Relaxed structures: Rh(111) on SrMoO4(001) (scheelite structure)

The metal film is strained to fit the substrate, and the learned potential PET-MAD placed it. DFT then relaxed the substrate's upper half and the film's two nearest planes, with the rest of the film rigid.

The substrate's slab alone (12 Mo, 48 O and 12 Sr atoms), relaxed in r2SCAN+rVV10:
72
Lattice="5.3847 0 0 0 16.154 0 0 0 30.4653" pbc="T T F"
O 4.562 1.513 5.5
O 0.825 3.875 5.501
O 4.562 6.898 5.5
O 0.825 9.26 5.501
O 4.562 12.282 5.5
O 0.825 14.645 5.501
Sr 2.694 0 6.461
Mo 0.002 2.693 6.497
Sr 2.694 5.385 6.461
Mo 0.002 8.078 6.497
Sr 2.694 10.77 6.461
Mo 0.002 13.463 6.497
O 1.297 1.846 7.415
O 4.092 3.539 7.417
O 1.297 7.231 7.415
O 4.092 8.924 7.417
O 1.297 12.615 7.415
O 4.092 14.309 7.417
O 4.119 0.786 8.418
O 1.269 4.599 8.419
O 4.119 6.171 8.418
O 1.269 9.984 8.419
O 4.119 11.555 8.418
O 1.269 15.368 8.419
Mo 0.001 0 9.388
Sr 2.693 2.692 9.389
Mo 0.001 5.384 9.388
Sr 2.693 8.077 9.389
Mo 0.001 10.769 9.388
Sr 2.693 13.461 9.389
O 0.755 1.272 10.367
O 4.629 4.112 10.367
O 0.755 6.657 10.367
O 4.629 9.497 10.367
O 0.755 12.041 10.367
O 4.629 14.882 10.367
O 3.453 1.25 11.398
O 1.932 4.134 11.397
O 3.453 6.635 11.398
O 1.932 9.519 11.397
O 3.453 12.02 11.398
O 1.932 14.904 11.397
Mo 2.693 -0.001 12.393
Sr 0 2.692 12.368
Mo 2.693 5.384 12.393
Sr 0 8.077 12.368
Mo 2.693 10.769 12.393
Sr 0 13.461 12.368
O 1.425 0.8 13.353
O 3.962 4.584 13.352
O 1.425 6.184 13.353
O 3.962 9.969 13.352
O 1.425 11.569 13.353
O 3.962 15.353 13.352
O 3.984 1.836 14.339
O 1.403 3.548 14.336
O 3.984 7.221 14.339
O 1.403 8.933 14.336
O 3.984 12.605 14.339
O 1.403 14.317 14.336
Sr 0.001 0 15.302
Mo 2.693 2.693 15.255
Sr 0.001 5.384 15.302
Mo 2.693 8.077 15.255
Sr 0.001 10.769 15.302
Mo 2.693 13.462 15.255
O 1.863 1.52 16.255
O 3.521 3.867 16.255
O 1.863 6.905 16.255
O 3.521 9.252 16.255
O 1.863 12.289 16.255
O 3.521 14.636 16.255

The strained film alone (56 Rh atoms), relaxed in r2SCAN+rVV10:
56
Lattice="5.3847 0 0 0 16.154 0 0 0 30.4653" pbc="T T F"
Rh 1.743 1.035 18.55
Rh 4.435 1.035 18.55
Rh 0.589 3.343 18.55
Rh 3.281 3.343 18.55
Rh 2.127 5.651 18.55
Rh 4.82 5.651 18.55
Rh 0.974 7.958 18.55
Rh 3.666 7.958 18.55
Rh 2.512 10.266 18.55
Rh 5.204 10.266 18.55
Rh 1.358 12.574 18.55
Rh 4.05 12.574 18.55
Rh 0.204 14.881 18.55
Rh 2.897 14.881 18.55
Rh 0.402 1.805 20.707
Rh 3.094 1.805 20.707
Rh 1.941 4.112 20.707
Rh 4.633 4.112 20.707
Rh 0.787 6.42 20.707
Rh 3.479 6.42 20.707
Rh 2.325 8.728 20.707
Rh 5.018 8.728 20.707
Rh 1.171 11.036 20.707
Rh 3.864 11.036 20.707
Rh 0.017 13.343 20.707
Rh 2.71 13.343 20.707
Rh 1.556 15.651 20.707
Rh 4.248 15.651 20.707
Rh 0.221 0.267 22.859
Rh 2.913 0.267 22.859
Rh 1.759 2.575 22.859
Rh 4.451 2.575 22.859
Rh 0.605 4.882 22.859
Rh 3.298 4.882 22.859
Rh 2.144 7.19 22.859
Rh 4.836 7.19 22.859
Rh 0.99 9.498 22.859
Rh 3.682 9.498 22.859
Rh 2.528 11.806 22.859
Rh 5.221 11.806 22.859
Rh 1.375 14.113 22.859
Rh 4.067 14.113 22.859
Rh 1.631 1.036 25.046
Rh 4.323 1.036 25.046
Rh 0.477 3.344 25.046
Rh 3.169 3.344 25.046
Rh 2.016 5.652 25.046
Rh 4.708 5.652 25.046
Rh 0.862 7.959 25.046
Rh 3.554 7.959 25.046
Rh 2.4 10.267 25.046
Rh 5.093 10.267 25.046
Rh 1.246 12.575 25.046
Rh 3.939 12.575 25.046
Rh 0.092 14.883 25.046
Rh 2.785 14.883 25.046
